Relaxed structures from a DFT study of one Fe atom on free-standing monolayer 1H-MoS2 with O in place of both S atoms of one column

They can include metastable forms and reference structures, such as a clean host or a free molecule. Learned potentials proposed many of the starting structures, and made any amorphous part.

A slab (FeMo27O2S52), relaxed in r2SCAN+rVV10:
82
Lattice="14.2758 8.2421 0 -14.2758 8.2421 0 0 0 17" pbc="T T F"
S 1.564 2.675 6.44
S 4.754 2.746 6.433
S -9.541 5.507 6.429
S -6.351 5.496 6.429
S -3.167 5.465 6.435
S -0.002 5.468 6.429
S 3.166 5.472 6.431
S 6.356 5.5 6.446
S -7.954 8.249 6.431
S -4.758 8.242 6.438
S -1.59 8.237 6.436
S 1.584 8.238 6.429
S 4.758 8.244 6.438
S -11.177 8.26 6.44
S -6.335 10.997 6.446
S -0.008 11.003 6.441
S 3.149 11.01 6.435
S 6.337 10.99 6.436
S 9.524 10.977 6.442
S -1.562 2.663 6.451
S 9.552 5.516 6.501
S 7.949 8.246 6.457
S 11.172 8.241 6.506
S -3.161 11.005 6.457
S -1.553 13.797 6.506
S 1.525 13.801 6.451
O 0.002 0.002 6.847
Mo -1.445 0.854 8.026
Mo 1.473 0.851 8.005
Mo -3.159 3.631 7.997
Mo 0.004 3.633 7.991
Mo 3.159 3.634 7.988
Mo -6.348 3.667 7.989
Mo 6.342 3.662 7.997
Mo -11.127 6.43 7.991
Mo -7.946 6.415 7.983
Mo -4.757 6.4 7.986
Mo -1.584 6.393 7.986
Mo 1.582 6.396 7.982
Mo 4.748 6.404 7.989
Mo 7.927 6.429 8.016
Mo -9.549 9.162 7.988
Mo -6.357 9.153 7.99
Mo -3.17 9.156 8
Mo 0.001 9.154 7.988
Mo 3.164 9.165 7.986
Mo 6.344 9.162 8
Mo 9.525 9.169 8.014
Mo -4.745 11.893 8.016
Mo -1.573 11.907 8.014
Mo 1.565 11.933 7.996
Mo 4.744 11.917 7.986
Mo 0.016 14.808 8.026
Mo 11.131 6.426 8.05
O 0.024 0.014 9.198
S 1.57 2.689 9.548
S 4.748 2.742 9.547
S -9.533 5.507 9.542
S -6.354 5.501 9.539
S -3.167 5.475 9.542
S 0.002 5.476 9.542
S 3.159 5.474 9.54
S -7.956 8.243 9.54
S -4.764 8.232 9.543
S -1.582 8.227 9.544
S 1.587 8.232 9.539
S 4.746 8.243 9.543
S -11.162 8.258 9.548
S 3.157 11.005 9.542
S 6.333 11.002 9.545
S -1.553 2.704 9.556
S -4.764 2.764 9.554
S 6.324 5.496 9.553
S 7.93 8.259 9.569
S -6.355 10.972 9.553
S -3.158 10.982 9.569
S 0.011 10.977 9.554
S 1.565 13.788 9.555
S 9.435 5.448 9.684
S 11.169 8.376 9.676
S -1.437 13.727 9.676
Fe 11.136 6.429 10.571

A slab (FeMo27O2S52), relaxed in r2SCAN+rVV10:
82
Lattice="14.2758 8.2421 0 -14.2758 8.2421 0 0 0 17" pbc="T T F"
S -4.753 2.748 6.567
S -1.559 2.693 6.638
S 1.557 2.693 6.638
S 4.75 2.748 6.568
S -0.001 5.448 6.618
S -6.353 5.505 6.56
S -3.165 5.486 6.579
S 3.163 5.486 6.579
S 6.351 5.505 6.561
S 9.547 5.512 6.566
S -4.758 8.248 6.564
S -1.583 8.23 6.579
S 1.58 8.23 6.579
S 4.756 8.248 6.564
S -11.189 8.257 6.59
S -7.959 8.254 6.563
S 7.957 8.254 6.563
S 11.187 8.257 6.59
S -6.337 10.999 6.558
S -3.152 11.006 6.568
S -0.001 10.995 6.575
S 3.15 11.006 6.568
S 6.335 10.999 6.558
S -1.53 13.791 6.589
S 1.527 13.791 6.589
S 4.726 13.754 6.565
O -0.001 0.011 7.067
Mo -6.354 3.669 8.114
Mo -3.185 3.66 8.134
Mo 3.183 3.66 8.135
Mo 6.351 3.669 8.115
Mo -7.949 6.42 8.115
Mo -4.764 6.415 8.121
Mo -1.589 6.403 8.147
Mo 1.587 6.402 8.147
Mo 4.761 6.415 8.121
Mo 7.946 6.42 8.115
Mo -9.543 9.166 8.127
Mo -6.353 9.165 8.113
Mo -3.17 9.166 8.123
Mo -0.001 9.159 8.132
Mo 3.168 9.166 8.123
Mo 6.351 9.165 8.113
Mo 9.541 9.166 8.127
Mo -4.746 11.917 8.117
Mo -1.57 11.925 8.132
Mo 1.568 11.925 8.132
Mo 4.744 11.917 8.117
Mo -3.143 14.663 8.134
Mo 3.141 14.663 8.134
Mo -1.491 0.87 8.172
Mo 1.489 0.87 8.172
Mo -0.001 3.638 8.206
Mo -0.001 14.759 8.164
O -0.001 16.384 9.483
S -9.531 5.504 9.678
S -6.359 5.503 9.67
S -3.192 5.498 9.69
S -0.001 5.501 9.721
S 3.189 5.498 9.69
S 6.357 5.503 9.67
S 9.529 5.504 9.678
S -11.143 8.25 9.689
S -7.945 8.249 9.671
S -1.592 8.248 9.688
S 1.59 8.248 9.688
S 7.943 8.249 9.671
S 11.141 8.25 9.689
S -4.767 8.252 9.671
S 4.765 8.252 9.671
S -9.496 10.995 9.68
S -6.338 10.996 9.668
S -3.165 11.002 9.678
S -0.001 10.993 9.689
S 3.163 11.002 9.678
S 6.336 10.996 9.668
S 9.494 10.995 9.68
S -1.55 13.763 9.696
S 1.548 13.763 9.696
S -1.655 2.735 9.819
S 1.652 2.734 9.819
Fe -0.002 1.512 10.442

A slab (FeMo27O2S52), relaxed in r2SCAN+rVV10:
82
Lattice="14.2758 8.2421 0 -14.2758 8.2421 0 0 0 17" pbc="T T F"
S 1.568 2.78 6.55
S -11.092 8.225 6.549
S -4.742 2.751 6.626
S 4.775 2.767 6.569
S -9.544 5.51 6.611
S -6.345 5.5 6.604
S -3.159 5.463 6.62
S -0.01 5.479 6.611
S 3.174 5.514 6.581
S 6.354 5.52 6.588
S 9.539 5.518 6.612
S -7.922 8.249 6.581
S -4.744 8.239 6.597
S -1.58 8.244 6.608
S 1.581 8.255 6.604
S 4.754 8.271 6.597
S 7.95 8.263 6.608
S -6.327 11.001 6.588
S -3.154 11.012 6.608
S 0.003 11.018 6.626
S 3.142 11.032 6.62
S 6.34 11.009 6.608
S -1.567 2.64 6.673
S 11.18 8.262 6.667
S -1.54 13.809 6.668
S 1.494 13.823 6.674
O 0.002 0.011 7.209
Mo 1.611 0.939 8.029
Mo 3.196 3.672 8.124
Mo 6.354 3.679 8.136
Mo 4.758 6.429 8.143
Mo -9.506 9.19 8.124
Mo -6.338 9.164 8.143
Mo -3.16 3.639 8.197
Mo -0.003 3.644 8.176
Mo -6.346 3.674 8.167
Mo -11.129 6.433 8.176
Mo -7.939 6.426 8.152
Mo -4.753 6.408 8.16
Mo -1.584 6.408 8.167
Mo 1.587 6.411 8.152
Mo 7.935 6.425 8.157
Mo 11.101 6.42 8.203
Mo -3.167 9.166 8.158
Mo 0 9.167 8.168
Mo 3.164 9.18 8.16
Mo 6.345 9.174 8.157
Mo 9.523 9.169 8.185
Mo -4.753 11.917 8.157
Mo -1.583 11.92 8.185
Mo 1.562 11.944 8.197
Mo 4.748 11.923 8.167
Mo 12.75 9.072 8.289
Mo -0.053 14.764 8.289
S 1.59 2.737 9.725
S -4.769 2.758 9.738
S 4.772 2.765 9.687
S -9.523 5.513 9.716
S -6.352 5.512 9.713
S -3.17 5.494 9.727
S 0.004 5.496 9.716
S 3.18 5.495 9.696
S 6.341 5.507 9.699
S 9.498 5.494 9.73
O 13.869 8.019 9.702
S -4.758 8.248 9.707
S -1.587 8.246 9.719
S 1.589 8.243 9.714
S -11.117 8.265 9.725
S -7.935 8.264 9.696
S 4.755 8.255 9.707
S 7.92 8.251 9.72
S -6.345 10.996 9.699
S -3.179 10.991 9.721
S -0.005 10.991 9.739
S 3.165 11.008 9.727
S 6.339 11.002 9.718
S -1.567 2.708 9.769
S 11.069 8.247 9.77
S -1.608 13.721 9.771
S 1.553 13.789 9.77
Fe 1.057 0.617 10.451

A slab (FeMo27O2S52), relaxed in r2SCAN+rVV10:
82
Lattice="14.2758 8.2421 0 -14.2758 8.2421 0 0 0 17" pbc="T T F"
S -4.754 2.744 6.493
S -1.563 2.686 6.502
S 1.569 2.679 6.491
S 4.753 2.743 6.483
S -9.533 5.504 6.481
S -6.346 5.494 6.487
S -3.165 5.472 6.488
S 0.002 5.472 6.485
S 3.167 5.47 6.486
S 6.353 5.496 6.486
S -7.947 8.246 6.482
S -4.756 8.242 6.484
S -1.584 8.233 6.486
S 1.586 8.235 6.483
S 4.759 8.239 6.484
S 7.953 8.246 6.488
S -11.164 8.257 6.484
S 11.167 8.251 6.502
S -6.339 10.993 6.484
S -3.154 11.005 6.486
S 0.001 10.996 6.483
S 3.16 11.001 6.482
S 6.344 10.99 6.486
S -4.738 13.746 6.485
S -1.537 13.785 6.492
S 1.542 13.781 6.483
O -14.246 8.224 6.899
Mo 0.013 3.644 8.048
Mo 3.164 3.634 8.044
Mo -6.346 3.663 8.046
Mo -11.129 6.425 8.035
Mo -7.942 6.415 8.037
Mo -4.755 6.407 8.039
Mo -1.582 6.396 8.043
Mo 1.585 6.397 8.04
Mo 4.757 6.402 8.038
Mo 7.946 6.413 8.043
Mo -12.785 9.097 8.039
Mo 12.814 9.084 8.001
Mo -9.542 9.158 8.038
Mo -6.35 9.158 8.037
Mo -3.167 9.163 8.038
Mo 0.002 9.157 8.038
Mo 3.169 9.161 8.037
Mo 6.349 9.155 8.039
Mo -7.93 11.903 8.039
Mo -4.749 11.912 8.04
Mo -1.566 11.926 8.044
Mo 1.573 11.925 8.038
Mo 4.749 11.912 8.037
Mo -3.151 14.651 8.049
Mo 0.005 14.765 8.039
Mo -3.176 3.639 8.05
Mo 9.535 9.172 8.05
O -14.259 8.231 9.276
S -4.76 2.748 9.611
S 1.574 2.682 9.597
S -9.535 5.504 9.591
S -6.35 5.501 9.594
S -3.172 5.484 9.597
S 0.006 5.485 9.603
S 3.17 5.475 9.593
S 6.349 5.495 9.593
S -7.946 8.245 9.591
S -4.757 8.245 9.591
S -1.584 8.238 9.593
S 1.588 8.237 9.592
S 4.757 8.239 9.591
S 7.94 8.246 9.597
S -11.16 8.254 9.588
S -9.518 10.983 9.596
S -6.341 10.989 9.592
S -3.157 11 9.593
S 0.005 10.992 9.596
S 3.162 11 9.591
S 6.336 10.99 9.594
S -4.748 13.736 9.603
S -1.537 13.779 9.596
S 1.547 13.779 9.588
S -1.558 2.758 9.698
S 11.108 8.212 9.699
Fe -1.344 0.776 10.519

A slab (FeMo27O2S52, net moment 4 μB), relaxed in r2SCAN+rVV10:
82
Lattice="14.2758 8.2421 0 -14.2758 8.2421 0 0 0 17" pbc="T T F"
S -1.575 2.774 6.549
S 11.085 8.217 6.549
S 4.735 2.743 6.627
S -6.361 5.512 6.589
S -3.181 5.506 6.582
S 0.003 5.471 6.612
S 3.153 5.455 6.622
S 6.338 5.491 6.606
S -1.588 8.247 6.606
S 1.574 8.235 6.61
S 4.738 8.231 6.599
S 7.915 8.24 6.582
S -7.957 8.254 6.609
S -4.761 8.263 6.599
S -6.347 11.001 6.61
S -3.149 11.023 6.622
S -0.009 11.009 6.628
S 3.147 11.003 6.609
S 6.32 10.992 6.589
S 9.494 11.001 6.57
S -4.739 13.743 6.612
S 4.73 13.751 6.612
S 1.561 2.632 6.674
S -11.187 8.254 6.668
S -1.501 13.814 6.674
S 1.533 13.8 6.668
O 14.266 8.246 7.208
Mo 12.657 9.175 8.027
Mo -3.203 3.664 8.124
Mo -4.765 6.42 8.144
Mo 6.332 9.155 8.144
Mo 9.499 9.181 8.124
Mo 7.914 11.913 8.137
Mo -0.004 3.636 8.177
Mo 3.153 3.63 8.199
Mo 6.339 3.665 8.169
Mo -7.942 6.417 8.158
Mo -1.593 6.403 8.154
Mo 1.578 6.4 8.169
Mo 4.746 6.399 8.162
Mo 7.932 6.417 8.153
Mo 11.123 6.424 8.176
Mo -9.53 9.16 8.186
Mo -6.352 9.165 8.159
Mo -3.171 9.171 8.162
Mo -0.006 9.159 8.169
Mo 3.161 9.157 8.159
Mo -4.755 11.915 8.169
Mo -1.569 11.935 8.199
Mo 1.576 11.912 8.186
Mo 4.746 11.909 8.158
Mo 3.167 14.654 8.203
Mo -12.758 9.064 8.288
Mo 0.046 14.756 8.288
S -1.597 2.73 9.724
S 4.762 2.748 9.74
S -6.348 5.498 9.7
S -3.187 5.487 9.697
S -0.01 5.488 9.717
S 3.163 5.486 9.729
S 6.345 5.504 9.716
S 9.516 5.504 9.717
S -7.927 8.242 9.722
S -4.761 8.247 9.708
S -1.595 8.234 9.716
S 1.581 8.238 9.72
S 4.752 8.239 9.709
S 7.929 8.256 9.697
S 11.111 8.257 9.725
S -6.345 10.993 9.72
S -3.171 11 9.729
S -0.001 10.983 9.74
S 3.172 10.984 9.722
S 6.338 10.988 9.7
S 9.497 10.999 9.688
S 4.77 13.728 9.731
O 0.398 16.253 9.702
S 1.559 2.698 9.77
S -11.078 8.239 9.771
S 1.6 13.713 9.771
S -1.559 13.782 9.77
Fe 13.213 8.854 10.451

A slab (FeMo27O2S52, net moment 2 μB), relaxed in r2SCAN+rVV10:
82
Lattice="14.2758 8.2421 0 -14.2758 8.2421 0 0 0 17" pbc="T T F"
S 6.257 5.406 6.931
S -9.462 5.475 6.941
S 0.045 5.509 6.933
S 3.153 5.468 6.94
S -3.103 5.593 6.879
S 7.64 8.093 6.856
S 10.764 8.122 6.858
S -10.973 8.2 6.898
S -7.852 8.198 6.938
S 4.644 8.223 6.939
S -4.706 8.253 6.946
S -1.551 8.295 6.94
S 1.559 8.273 6.939
S -9.482 10.936 6.936
S -6.324 10.957 6.938
S -3.127 11.044 6.95
S 3.163 11.03 6.944
S 0.009 11.069 6.945
S -1.421 2.687 6.955
S 1.686 2.687 6.951
S -6.275 5.439 6.95
S 9.644 10.878 7.022
S 6.361 10.968 6.952
S -4.82 13.696 6.96
S 1.585 13.826 6.953
S -1.532 13.9 6.966
O -13.96 8.284 7.328
Fe -0.659 1.086 8.5
Mo 3.227 3.63 8.5
Mo 0.109 3.696 8.5
Mo -3.031 3.905 8.5
Mo 7.784 6.326 8.5
Mo -11.03 6.415 8.5
Mo -7.861 6.373 8.5
Mo -4.695 6.412 8.5
Mo 1.591 6.429 8.5
Mo 4.702 6.377 8.5
Mo 11.043 6.409 8.5
Mo -1.537 6.458 8.5
Mo 9.089 8.87 8.5
Mo -12.491 9.047 8.5
Mo -9.434 9.109 8.5
Mo -6.296 9.138 8.5
Mo 6.217 9.11 8.5
Mo -3.128 9.197 8.5
Mo 0.005 9.221 8.5
Mo 3.117 9.186 8.5
Mo 11.417 9.664 8.5
Mo -7.932 11.843 8.5
Mo -4.76 11.885 8.5
Mo 4.779 11.9 8.5
Mo 7.98 11.852 8.5
Mo -1.549 12.011 8.5
Mo 1.591 11.971 8.5
Mo 0.089 14.874 8.5
O -13.96 8.284 9.673
S -1.421 2.687 10.046
S 1.686 2.687 10.049
S -6.275 5.439 10.05
S 9.644 10.878 9.978
S 6.361 10.968 10.048
S -4.82 13.696 10.039
S 1.585 13.826 10.047
S -1.532 13.9 10.034
S 6.257 5.406 10.069
S -9.462 5.475 10.059
S 0.045 5.509 10.067
S 3.153 5.469 10.06
S -3.103 5.593 10.121
S 7.64 8.093 10.144
S 10.764 8.122 10.143
S -10.973 8.2 10.102
S -7.852 8.198 10.061
S 4.644 8.223 10.061
S -4.706 8.253 10.054
S -1.551 8.295 10.06
S 1.56 8.274 10.061
S -9.482 10.936 10.064
S -6.324 10.957 10.062
S -3.127 11.044 10.05
S 3.163 11.03 10.055
S 0.009 11.069 10.055

A slab (FeMo27O2S52), relaxed in r2SCAN+rVV10:
82
Lattice="14.2758 8.2421 0 -14.2758 8.2421 0 0 0 17" pbc="T T F"
Fe -0.01 1.501 6.559
S -1.662 2.724 7.181
S 1.641 2.724 7.181
S -6.369 5.492 7.33
S -3.201 5.487 7.309
S -0.011 5.49 7.278
S 3.18 5.487 7.309
S 6.348 5.492 7.329
S -11.153 8.239 7.311
S -7.954 8.238 7.328
S -4.776 8.241 7.328
S -1.601 8.238 7.311
S 1.58 8.238 7.311
S 4.755 8.241 7.328
S 7.933 8.238 7.328
S 11.132 8.239 7.311
S -9.506 10.984 7.319
S -6.347 10.985 7.331
S -3.174 10.991 7.322
S -0.011 10.982 7.311
S 3.154 10.991 7.322
S 6.326 10.986 7.331
S 9.485 10.984 7.319
S -4.756 13.735 7.321
S 4.735 13.735 7.322
S -1.56 13.752 7.304
S 1.539 13.752 7.304
O -0.01 16.373 7.517
Mo 1.479 0.859 8.828
Mo -0.01 3.628 8.794
Mo 12.776 9.102 8.828
Mo -0.01 14.748 8.836
Mo -3.195 3.649 8.865
Mo 3.174 3.649 8.865
Mo -7.958 6.409 8.884
Mo -4.773 6.404 8.878
Mo -1.598 6.392 8.853
Mo 1.577 6.392 8.853
Mo 4.752 6.404 8.878
Mo 7.937 6.409 8.884
Mo -0.01 9.148 8.867
Mo -9.553 9.155 8.872
Mo -6.363 9.154 8.886
Mo -3.179 9.155 8.877
Mo 3.158 9.155 8.877
Mo 6.342 9.154 8.886
Mo 9.531 9.155 8.872
Mo -7.934 11.901 8.885
Mo -4.756 11.906 8.882
Mo -1.579 11.914 8.867
Mo 1.558 11.914 8.867
Mo 4.735 11.906 8.882
Mo 7.913 11.901 8.885
Mo -3.153 14.652 8.865
Mo 3.131 14.652 8.865
O 14.265 8.242 9.933
S -1.569 2.683 10.362
S 1.548 2.683 10.362
S 4.741 2.737 10.432
S -0.01 5.438 10.382
S -6.363 5.494 10.439
S -3.174 5.475 10.42
S 3.153 5.475 10.42
S 6.341 5.494 10.439
S -11.198 8.246 10.409
S -7.968 8.243 10.437
S -4.768 8.237 10.435
S -1.592 8.219 10.421
S 1.571 8.219 10.421
S 4.746 8.237 10.435
S 7.947 8.243 10.437
S 11.177 8.246 10.409
S -6.346 10.988 10.441
S -3.162 10.995 10.432
S -0.011 10.984 10.425
S 3.141 10.995 10.432
S 6.325 10.988 10.441
S 9.514 10.979 10.432
S -4.738 13.743 10.434
S 4.717 13.743 10.434
S -1.539 13.78 10.41
S 1.518 13.78 10.41
